Relaxed structures: amorphous Sc0.6Si0.4O1.46N0.16 on GaN

The learned potential PET-MAD made the insulator by melting and quenching. DFT then relaxed each cell, the stacks only partly.

A periodic stack with two interfaces, and hydrogen caps where the channel is cut (Ga120H18N129O72Sc27Si18), relaxed in r2SCAN:
384
Lattice="9.5674 5.5237 0 -9.5674 5.5237 0 0 0 45.6181" pbc="T T T"
Ga 3.157 5.418 0.017
Ga 4.777 8.279 0.029
Ga -0.037 11.024 0.049
Ga -1.651 2.756 0.095
Ga 4.738 2.774 0.066
Ga -3.226 5.515 0.054
Ga -6.396 5.51 0.283
N -0.015 7.35 0.466
N -1.645 10.056 0.516
N 3.111 1.841 0.61
N 3.201 7.306 0.624
N -3.206 7.373 0.624
N 1.592 10.063 0.649
N -0.043 1.806 0.689
N 1.523 4.543 0.681
N -4.809 4.584 0.705
N 4.761 4.574 0.699
N -1.631 4.653 0.703
N 6.324 7.346 0.68
Ga -0.014 7.361 2.514
Ga -1.612 10.105 2.527
Ga -0.001 1.843 2.6
Ga 3.173 1.864 2.609
Ga -1.592 4.616 2.614
Ga 1.58 4.593 2.593
Ga 4.781 4.606 2.612
Ga -3.179 7.373 2.567
Ga 3.192 7.353 2.58
Ga 6.373 7.36 2.609
Ga 1.582 10.108 2.624
Ga -4.771 4.595 2.651
N 0 0 3.237
N -4.784 2.762 3.237
N -1.595 2.762 3.237
N 1.595 2.762 3.237
N 4.784 2.762 3.237
N -6.378 5.524 3.237
N -3.189 5.524 3.237
N 0 5.524 3.237
N 3.189 5.524 3.237
N 6.378 5.524 3.237
N -1.595 8.286 3.237
N 1.595 8.286 3.237
Ga 0 0 5.194
Ga -4.784 2.762 5.194
Ga -1.595 2.762 5.194
Ga 1.595 2.762 5.194
Ga 4.784 2.762 5.194
Ga -6.378 5.524 5.194
Ga -3.189 5.524 5.194
Ga 0 5.524 5.194
Ga 3.189 5.524 5.194
Ga 6.378 5.524 5.194
Ga -1.595 8.286 5.194
Ga 1.595 8.286 5.194
N -3.189 1.841 5.834
N 0 1.841 5.834
N 3.189 1.841 5.834
N -7.973 4.603 5.834
N -4.784 4.603 5.834
N -1.595 4.603 5.834
N 1.595 4.603 5.834
N 4.784 4.603 5.834
N 7.973 4.603 5.834
N -3.189 7.365 5.834
N 0 7.365 5.834
N 3.189 7.365 5.834
Ga -3.189 1.841 7.791
Ga 0 1.841 7.791
Ga 3.189 1.841 7.791
Ga -7.973 4.603 7.791
Ga -4.784 4.603 7.791
Ga -1.595 4.603 7.791
Ga 1.595 4.603 7.791
Ga 4.784 4.603 7.791
Ga 7.973 4.603 7.791
Ga -3.189 7.365 7.791
Ga 0 7.365 7.791
Ga 3.189 7.365 7.791
N 0 0 8.432
N -4.784 2.762 8.432
N -1.595 2.762 8.432
N 1.595 2.762 8.432
N 4.784 2.762 8.432
N -6.378 5.524 8.432
N -3.189 5.524 8.432
N 0 5.524 8.432
N 3.189 5.524 8.432
N 6.378 5.524 8.432
N -1.595 8.286 8.432
N 1.595 8.286 8.432
Ga 0 0 10.389
Ga -4.784 2.762 10.389
Ga -1.595 2.762 10.389
Ga 1.595 2.762 10.389
Ga 4.784 2.762 10.389
Ga -6.378 5.524 10.389
Ga -3.189 5.524 10.389
Ga 0 5.524 10.389
Ga 3.189 5.524 10.389
Ga 6.378 5.524 10.389
Ga -1.595 8.286 10.389
Ga 1.595 8.286 10.389
N -3.189 1.841 11.029
N 0 1.841 11.029
N 3.189 1.841 11.029
N -7.973 4.603 11.029
N -4.784 4.603 11.029
N -1.595 4.603 11.029
N 1.595 4.603 11.029
N 4.784 4.603 11.029
N 7.973 4.603 11.029
N -3.189 7.365 11.029
N 0 7.365 11.029
N 3.189 7.365 11.029
H -3.189 1.841 12.049
H 0 1.841 12.049
H 3.189 1.841 12.049
H -7.973 4.603 12.049
H -1.595 4.603 12.049
H 4.784 4.603 12.049
H -3.189 7.365 12.049
H 0 7.365 12.049
H 3.189 7.365 12.049
H -3.189 1.841 16.009
H 0 1.841 16.009
H 3.189 1.841 16.009
H -7.973 4.603 16.009
H -1.595 4.603 16.009
H 4.784 4.603 16.009
H -3.189 7.365 16.009
H 0 7.365 16.009
H 3.189 7.365 16.009
N -3.189 1.841 17.029
N 0 1.841 17.029
N 3.189 1.841 17.029
N -7.973 4.603 17.029
N -4.784 4.603 17.029
N -1.595 4.603 17.029
N 1.595 4.603 17.029
N 4.784 4.603 17.029
N 7.973 4.603 17.029
N -3.189 7.365 17.029
N 0 7.365 17.029
N 3.189 7.365 17.029
Ga 0 0 17.669
Ga -4.784 2.762 17.669
Ga -1.595 2.762 17.669
Ga 1.595 2.762 17.669
Ga 4.784 2.762 17.669
Ga -6.378 5.524 17.669
Ga -3.189 5.524 17.669
Ga 0 5.524 17.669
Ga 3.189 5.524 17.669
Ga 6.378 5.524 17.669
Ga -1.595 8.286 17.669
Ga 1.595 8.286 17.669
N 0 0 19.626
N -4.784 2.762 19.626
N -1.595 2.762 19.626
N 1.595 2.762 19.626
N 4.784 2.762 19.626
N -6.378 5.524 19.626
N -3.189 5.524 19.626
N 0 5.524 19.626
N 3.189 5.524 19.626
N 6.378 5.524 19.626
N -1.595 8.286 19.626
N 1.595 8.286 19.626
Ga -3.189 1.841 20.266
Ga 0 1.841 20.266
Ga 3.189 1.841 20.266
Ga -7.973 4.603 20.266
Ga -4.784 4.603 20.266
Ga -1.595 4.603 20.266
Ga 1.595 4.603 20.266
Ga 4.784 4.603 20.266
Ga 7.973 4.603 20.266
Ga -3.189 7.365 20.266
Ga 0 7.365 20.266
Ga 3.189 7.365 20.266
N -3.189 1.841 22.223
N 0 1.841 22.223
N 3.189 1.841 22.223
N -7.973 4.603 22.223
N -4.784 4.603 22.223
N -1.595 4.603 22.223
N 1.595 4.603 22.223
N 4.784 4.603 22.223
N 7.973 4.603 22.223
N -3.189 7.365 22.223
N 0 7.365 22.223
N 3.189 7.365 22.223
Ga 0 0 22.863
Ga -4.784 2.762 22.863
Ga -1.595 2.762 22.863
Ga 1.595 2.762 22.863
Ga 4.784 2.762 22.863
Ga -6.378 5.524 22.863
Ga -3.189 5.524 22.863
Ga 0 5.524 22.863
Ga 3.189 5.524 22.863
Ga 6.378 5.524 22.863
Ga -1.595 8.286 22.863
Ga 1.595 8.286 22.863
N 0 0 24.82
N -4.784 2.762 24.82
N -1.595 2.762 24.82
N 1.595 2.762 24.82
N 4.784 2.762 24.82
N -6.378 5.524 24.82
N -3.189 5.524 24.82
N 0 5.524 24.82
N 3.189 5.524 24.82
N 6.378 5.524 24.82
N -1.595 8.286 24.82
N 1.595 8.286 24.82
Ga -1.587 4.624 25.431
Ga 0.026 1.825 25.457
Ga -7.966 4.608 25.489
Ga -4.795 4.608 25.451
Ga 1.6 4.606 25.464
Ga 4.789 4.593 25.485
Ga -6.367 7.364 25.483
Ga -3.188 7.386 25.469
Ga 0.005 7.377 25.484
Ga 3.191 7.378 25.483
Ga 6.357 7.356 25.457
Ga -1.588 10.127 25.482
N 0.041 1.853 27.442
N 3.211 1.861 27.408
N -7.936 4.631 27.413
N -4.768 4.644 27.369
N -1.553 4.631 27.422
N 1.624 4.635 27.397
N 4.819 4.607 27.415
N 8 4.623 27.404
N -3.145 7.405 27.399
N 0.04 7.398 27.436
N 3.245 7.43 27.443
N -3.187 1.869 27.475
Ga -1.558 2.773 27.761
Ga -3.176 5.569 27.941
Ga 3.233 5.556 28.01
Ga 1.65 2.799 28.055
Ga -4.751 2.867 28.098
Ga 6.416 5.505 28.093
Ga -6.366 5.564 28.115
Ga 0.059 5.56 28.073
Ga -1.56 8.325 28.077
Ga 1.632 8.34 28.081
Ga -4.76 8.281 28.154
Ga 0.028 11.029 28.179
O -3.349 5.543 29.772
O 3.364 5.701 29.818
O 1.761 2.917 29.887
O 6.474 5.44 29.915
O 0.147 5.591 29.901
O -1.517 8.194 29.947
O -4.733 3.274 30.026
N -6.207 5.548 30.012
N -4.722 8.218 30.02
O 1.717 8.313 29.959
N 0.057 10.849 29.991
Si -4.701 4.911 30.515
Sc 4.835 4.665 30.897
Sc 3.16 2.019 31.029
Sc 0.149 7.339 31.006
Sc -3.069 7.371 30.994
Sc 3.417 7.429 30.988
Sc 1.286 4.434 31.143
Sc -7.926 4.715 31.052
Sc 8.057 4.895 31.125
O -4.336 5.591 31.989
O 1.68 6.353 31.999
O 6.271 3.644 32.1
O 3.148 3.885 32.127
O 4.464 6.244 32.172
O -7.866 6.499 32.173
O -1.367 6.703 32.21
O 3.143 9.027 32.331
O 0.152 9.182 32.342
O 0.182 3.281 32.433
N -1.116 0.83 32.63
Si 0.347 1.679 32.762
Sc 2.977 5.662 33.364
Si -1.358 6.749 33.837
Sc 5.495 3.506 33.915
Si 3.224 8.909 33.954
Si 0.251 9.157 34.003
Sc -4.078 5.844 34.065
O -5.416 7.362 34.092
Si 7.873 5.981 34.178
O -2.794 7.497 34.164
O 0.737 1.807 34.406
O -1.536 5.238 34.436
O 6.403 5.269 34.374
O 3.524 7.389 34.421
O 1.784 9.535 34.498
N -0.086 7.587 34.574
O -5.248 4.34 34.692
O -0.676 10.297 34.697
Sc -0.446 3.52 34.771
O 1.45 4.697 34.762
O -2.059 1.837 35.043
O 4.039 4.886 35.149
Sc -7.001 6.949 35.172
Sc 5.427 6.693 35.592
Si 2.602 4.585 35.917
O -3.817 5.982 36.122
Sc 0.28 6.75 36.406
O 2.776 3.063 36.489
O -0.12 3.412 36.707
O -6.611 5.812 36.786
O 4.446 8.018 36.837
O 2.22 5.82 36.915
Sc -5.02 4.497 37.034
O 8.893 5.247 37.447
O -1.475 6.843 37.379
O 6.236 6.007 37.462
Si -3.038 6.439 37.456
O 1.075 8.201 37.604
Sc -8.335 4.833 37.814
Sc 2.961 7.459 38.043
Si 0.221 2.716 38.1
O 1.288 1.491 38.249
Si 7.72 6.034 38.153
Sc 3.392 2.13 38.286
O -3.259 5.09 38.379
O -4.052 7.433 38.353
O -1.209 2.037 38.691
N -6.217 4.158 38.893
O 3.495 4.307 38.979
O 0.805 3.891 39.079
Sc 5.255 5.433 39.479
O 1.762 6.343 39.571
O 4.451 7.345 39.647
Si 2.054 4.733 39.687
O 7.301 5.567 39.676
Sc 0.22 7.889 39.716
O 0.762 9.775 39.762
Si -5.322 3.4 40.102
Sc -3.324 6.139 40.173
O -6.442 7.16 40.222
O -1.688 7.636 40.448
Sc -7.397 5.391 40.668
Sc -1.367 1.598 40.827
O -4.063 4.198 40.756
O 2.23 4.315 41.271
O 5.167 4.859 41.363
O 0.381 0.833 41.486
O 3.178 9.07 41.483
O -0.8 3.354 41.629
O -4.275 7.175 41.693
O -2.084 5.64 41.787
O 0.338 7.104 41.775
O 6.408 7.228 41.808
Sc 3.415 2.589 42
Si -1.271 7.07 41.978
Si 5.397 6.073 42.402
O 3.854 6.792 42.382
Sc -3.016 3.898 42.581
Sc 1.857 5.798 42.614
O -6.957 6.168 42.638
Si 3.425 8.279 42.903
Si 1.034 0.97 42.986
Si -0.311 3.525 43.182
Si -3.634 7.157 43.199
N -2.016 7.757 43.409
N 1.09 2.571 43.6
O 0.135 5.082 43.684
O 2.064 8.063 43.737
O -4.882 3.25 43.791
N -1.751 3.128 43.945
O 2.921 4.924 43.929
O -9.27 5.404 43.895
O -3.694 5.64 43.865
O 5.874 5.662 43.858
O -4.832 8.082 43.852
Ga -1.648 8.211 45.306
Ga 1.494 2.754 45.504
Ga -0.028 5.451 45.572
Ga 6.308 5.518 45.602
Ga 1.634 8.234 45.564

A periodic stack with two interfaces, and hydrogen caps where the channel is cut (Ga120H18N129O72Sc27Si18), relaxed in r2SCAN:
384
Lattice="9.5674 5.5237 0 -9.5674 5.5237 0 0 0 46.6003" pbc="T T T"
Ga -1.55 2.748 0.062
Ga -3.15 5.526 0.053
Ga 0.041 0.023 0.181
Ga -1.561 8.314 0.318
N -3.189 1.877 0.61
N 3.23 1.959 0.576
N 1.597 4.666 0.639
N 4.777 4.7 0.601
N -3.193 7.408 0.593
N 3.221 7.446 0.588
N 0.065 1.877 0.684
N -1.575 4.588 0.675
N 7.951 4.642 0.694
N -7.905 4.67 0.661
N -4.788 4.675 0.665
N 0.03 7.399 0.678
Ga 3.189 1.865 2.546
Ga -3.192 1.845 2.576
Ga 0.017 1.86 2.614
Ga -7.952 4.608 2.603
Ga -4.792 4.607 2.597
Ga -1.584 4.599 2.597
Ga 1.597 4.609 2.563
Ga 4.778 4.62 2.554
Ga 7.96 4.622 2.646
Ga -3.212 7.364 2.605
Ga 0.021 7.352 2.624
Ga 3.197 7.369 2.56
N 0 0 3.237
N -4.784 2.762 3.237
N -1.595 2.762 3.237
N 1.595 2.762 3.237
N 4.784 2.762 3.237
N -6.378 5.524 3.237
N -3.189 5.524 3.237
N 0 5.524 3.237
N 3.189 5.524 3.237
N 6.378 5.524 3.237
N -1.595 8.286 3.237
N 1.595 8.286 3.237
Ga 0 0 5.194
Ga -4.784 2.762 5.194
Ga -1.595 2.762 5.194
Ga 1.595 2.762 5.194
Ga 4.784 2.762 5.194
Ga -6.378 5.524 5.194
Ga -3.189 5.524 5.194
Ga 0 5.524 5.194
Ga 3.189 5.524 5.194
Ga 6.378 5.524 5.194
Ga -1.595 8.286 5.194
Ga 1.595 8.286 5.194
N -3.189 1.841 5.835
N 0 1.841 5.835
N 3.189 1.841 5.835
N -7.973 4.603 5.835
N -4.784 4.603 5.835
N -1.595 4.603 5.835
N 1.595 4.603 5.835
N 4.784 4.603 5.835
N 7.973 4.603 5.835
N -3.189 7.365 5.835
N 0 7.365 5.835
N 3.189 7.365 5.835
Ga -3.189 1.841 7.792
Ga 0 1.841 7.792
Ga 3.189 1.841 7.792
Ga -7.973 4.603 7.792
Ga -4.784 4.603 7.792
Ga -1.595 4.603 7.792
Ga 1.595 4.603 7.792
Ga 4.784 4.603 7.792
Ga 7.973 4.603 7.792
Ga -3.189 7.365 7.792
Ga 0 7.365 7.792
Ga 3.189 7.365 7.792
N 0 0 8.432
N -4.784 2.762 8.432
N -1.595 2.762 8.432
N 1.595 2.762 8.432
N 4.784 2.762 8.432
N -6.378 5.524 8.432
N -3.189 5.524 8.432
N 0 5.524 8.432
N 3.189 5.524 8.432
N 6.378 5.524 8.432
N -1.595 8.286 8.432
N 1.595 8.286 8.432
Ga 0 0 10.389
Ga -4.784 2.762 10.389
Ga -1.595 2.762 10.389
Ga 1.595 2.762 10.389
Ga 4.784 2.762 10.389
Ga -6.378 5.524 10.389
Ga -3.189 5.524 10.389
Ga 0 5.524 10.389
Ga 3.189 5.524 10.389
Ga 6.378 5.524 10.389
Ga -1.595 8.286 10.389
Ga 1.595 8.286 10.389
N -3.189 1.841 11.029
N 0 1.841 11.029
N 3.189 1.841 11.029
N -7.973 4.603 11.029
N -4.784 4.603 11.029
N -1.595 4.603 11.029
N 1.595 4.603 11.029
N 4.784 4.603 11.029
N 7.973 4.603 11.029
N -3.189 7.365 11.029
N 0 7.365 11.029
N 3.189 7.365 11.029
H -3.189 1.841 12.049
H 0 1.841 12.049
H 3.189 1.841 12.049
H -7.973 4.603 12.049
H -1.595 4.603 12.049
H 4.784 4.603 12.049
H -3.189 7.365 12.049
H 0 7.365 12.049
H 3.189 7.365 12.049
H -3.189 1.841 16.009
H 0 1.841 16.009
H 3.189 1.841 16.009
H -7.973 4.603 16.009
H -1.595 4.603 16.009
H 4.784 4.603 16.009
H -3.189 7.365 16.009
H 0 7.365 16.009
H 3.189 7.365 16.009
N -3.189 1.841 17.029
N 0 1.841 17.029
N 3.189 1.841 17.029
N -7.973 4.603 17.029
N -4.784 4.603 17.029
N -1.595 4.603 17.029
N 1.595 4.603 17.029
N 4.784 4.603 17.029
N 7.973 4.603 17.029
N -3.189 7.365 17.029
N 0 7.365 17.029
N 3.189 7.365 17.029
Ga 0 0 17.669
Ga -4.784 2.762 17.669
Ga -1.595 2.762 17.669
Ga 1.595 2.762 17.669
Ga 4.784 2.762 17.669
Ga -6.378 5.524 17.669
Ga -3.189 5.524 17.669
Ga 0 5.524 17.669
Ga 3.189 5.524 17.669
Ga 6.378 5.524 17.669
Ga -1.595 8.286 17.669
Ga 1.595 8.286 17.669
N 0 0 19.626
N -4.784 2.762 19.626
N -1.595 2.762 19.626
N 1.595 2.762 19.626
N 4.784 2.762 19.626
N -6.378 5.524 19.626
N -3.189 5.524 19.626
N 0 5.524 19.626
N 3.189 5.524 19.626
N 6.378 5.524 19.626
N -1.595 8.286 19.626
N 1.595 8.286 19.626
Ga -3.189 1.841 20.266
Ga 0 1.841 20.266
Ga 3.189 1.841 20.266
Ga -7.973 4.603 20.266
Ga -4.784 4.603 20.266
Ga -1.595 4.603 20.266
Ga 1.595 4.603 20.266
Ga 4.784 4.603 20.266
Ga 7.973 4.603 20.266
Ga -3.189 7.365 20.266
Ga 0 7.365 20.266
Ga 3.189 7.365 20.266
N -3.189 1.841 22.223
N 0 1.841 22.223
N 3.189 1.841 22.223
N -7.973 4.603 22.223
N -4.784 4.603 22.223
N -1.595 4.603 22.223
N 1.595 4.603 22.223
N 4.784 4.603 22.223
N 7.973 4.603 22.223
N -3.189 7.365 22.223
N 0 7.365 22.223
N 3.189 7.365 22.223
Ga 0 0 22.863
Ga -4.784 2.762 22.863
Ga -1.595 2.762 22.863
Ga 1.595 2.762 22.863
Ga 4.784 2.762 22.863
Ga -6.378 5.524 22.863
Ga -3.189 5.524 22.863
Ga 0 5.524 22.863
Ga 3.189 5.524 22.863
Ga 6.378 5.524 22.863
Ga -1.595 8.286 22.863
Ga 1.595 8.286 22.863
N 0 0 24.82
N -4.784 2.762 24.82
N -1.595 2.762 24.82
N 1.595 2.762 24.82
N 4.784 2.762 24.82
N -6.378 5.524 24.82
N -3.189 5.524 24.82
N 0 5.524 24.82
N 3.189 5.524 24.82
N 6.378 5.524 24.82
N -1.595 8.286 24.82
N 1.595 8.286 24.82
Ga 3.183 7.348 25.447
Ga 0.005 7.362 25.449
Ga -0.004 1.837 25.472
Ga 3.171 1.839 25.471
Ga -4.776 4.594 25.478
Ga -1.597 4.593 25.475
Ga 1.599 4.602 25.469
Ga 4.783 4.602 25.503
Ga 7.975 4.612 25.484
Ga -3.199 7.351 25.453
Ga 6.383 7.353 25.471
Ga 1.586 10.126 25.461
N -0.034 1.803 27.413
N -4.78 4.53 27.449
N -1.613 4.539 27.431
N 1.583 4.568 27.397
N -3.243 7.287 27.389
N -0.01 7.336 27.379
N 3.167 7.275 27.354
N 6.381 7.293 27.425
N -1.583 10.117 27.444
N 1.578 10.104 27.399
N 3.101 1.797 27.455
N 4.787 4.535 27.48
Ga -6.397 5.452 28.009
Ga -0.01 5.493 28.01
Ga -4.845 8.19 28.011
Ga -1.617 8.241 27.951
Ga 1.6 8.233 28.021
Ga 4.747 8.158 27.994
Ga -1.624 2.703 28.067
Ga 1.507 2.773 28.078
Ga -3.183 5.465 28.107
Ga 3.173 5.481 28.144
Ga 6.381 5.468 28.147
Ga 0.021 11.012 28.107
O -1.844 8.17 29.735
O -0.023 5.561 29.822
O 4.699 7.735 29.787
O 1.896 8.445 29.766
O 0.999 2.91 29.932
O 3.019 5.233 29.922
O -6.101 5.385 29.887
O -2.895 5.423 29.947
O -4.941 7.838 29.898
O 0.215 0.311 29.955
O -1.601 2.32 29.983
O 6.38 5.38 30.025
Si -0.094 1.818 30.519
Si -5.654 6.662 30.834
Sc -3.388 9.026 30.799
Sc 3.37 8.958 30.805
Sc 1.494 4.936 30.986
Sc -1.153 6.742 30.996
Sc 6.137 7.206 31.053
Si -3.36 5.023 31.473
O -4.024 3.583 31.674
O -6.875 7.06 31.783
O -4.509 6.129 31.85
O 0.657 6.77 32.049
O -0.132 1.639 32.138
O -2.222 8.127 32.157
O 4.795 3.874 32.251
O -2.029 5.365 32.33
O 2.083 9.082 32.381
Sc -8.769 5.234 32.558
O 1.681 4.171 32.879
O 5.657 6.415 32.977
Si 1.04 7.972 33.066
Sc 3.207 2.749 33.354
Si 5.277 4.877 33.45
N -0.188 9.059 33.554
Si -1.848 8.569 33.699
Sc 0.035 3.115 33.892
O 6.797 4.407 33.883
O -1.989 3.253 34.012
O -7.974 5.599 34.246
O 3.986 4.679 34.445
O 1.762 7.365 34.41
Sc -1.974 5.25 34.497
Sc 1.903 5.354 34.738
O -5.141 7.459 34.75
Sc -2.594 1.561 34.811
N -2.292 7.376 34.794
O -0.026 4.934 34.861
N 1.825 2.621 35.044
O -0.508 1.396 35.113
O -5.983 3.936 35.341
Si 1.091 1.116 35.453
Si -3.777 7.03 35.578
Sc 1.725 9.333 35.552
N -3.639 5.346 35.867
O 6.178 5.589 36.003
O -3.901 2.54 36.069
Si -4.635 4.03 36.231
Sc 3.509 3.18 36.309
O 2.831 5.318 36.702
O -8.265 5.582 36.685
O -4.037 8.104 36.841
Sc 4.747 6.403 37.09
Sc 6.813 4.134 37.186
O -0.867 9.527 37.444
O 1.844 8.446 37.518
O 2.511 2.415 37.733
O -5.191 3.852 37.801
O 5.706 5.237 38.479
Sc 1.799 5.959 38.487
Si 3.159 8.574 38.529
Sc 0.563 10.172 38.48
Si 1.592 2.418 39.026
N 3.603 6.97 39.006
O 0.371 1.302 39.077
O 1.101 3.994 39.265
O 0.386 6.518 39.709
O 2.577 9.487 39.751
Sc 4.971 5.761 40.203
O 2.505 1.896 40.256
O -0.671 9.981 40.273
O 4.212 3.9 40.483
O -3.437 4.243 40.478
O -4.439 6.855 40.498
O 6.796 6.923 40.551
Sc -0.841 0.917 40.685
Sc -0.099 4.908 40.675
Si 3.904 2.383 40.921
O -1.108 3.102 41.129
Si -3.552 5.708 41.234
Si -2.821 2.923 41.339
Sc -1.367 8.315 41.297
O -2.013 6.243 41.37
Sc -6.075 3.591 41.491
O 5.167 7.928 41.9
O 1.107 4.784 42.41
O -7.185 5.067 42.524
O 2.766 7.598 42.55
N 3.559 2.152 42.589
N -4.6 5.207 42.625
O 0.061 8.214 42.57
O -2.666 9.08 42.637
O -0.761 0.573 42.726
O 4.725 5.085 42.756
O -2.527 3.604 42.963
Si -6.032 6.102 43.181
Sc 2.891 3.92 43.416
Sc 0.763 9.83 43.446
Sc 4.346 6.942 43.496
Si 5.898 4.302 43.631
Sc 1.12 6.74 43.58
Sc -0.271 3.871 43.713
Si -3.74 4.296 43.833
Si 8.195 6.267 44.207
N 6.638 5.602 44.575
O -4.592 3.098 44.67
O 1.52 3.105 44.672
O 4.996 3.401 44.695
N -0.157 5.564 44.685
O 2.989 5.794 44.679
O -1.279 2.263 44.843
O -6.221 5.894 44.771
O 1.377 8.471 44.804
O -3.127 5.314 44.879
O -0.196 10.892 44.969
Ga 1.606 2.851 46.504
Ga 4.817 2.884 46.485
Ga -0.016 5.549 46.502
Ga 3.142 5.6 46.528
Ga 6.37 5.569 46.506
Ga -4.752 2.874 46.585
Ga -6.335 5.635 46.564
Ga 1.605 8.363 46.595
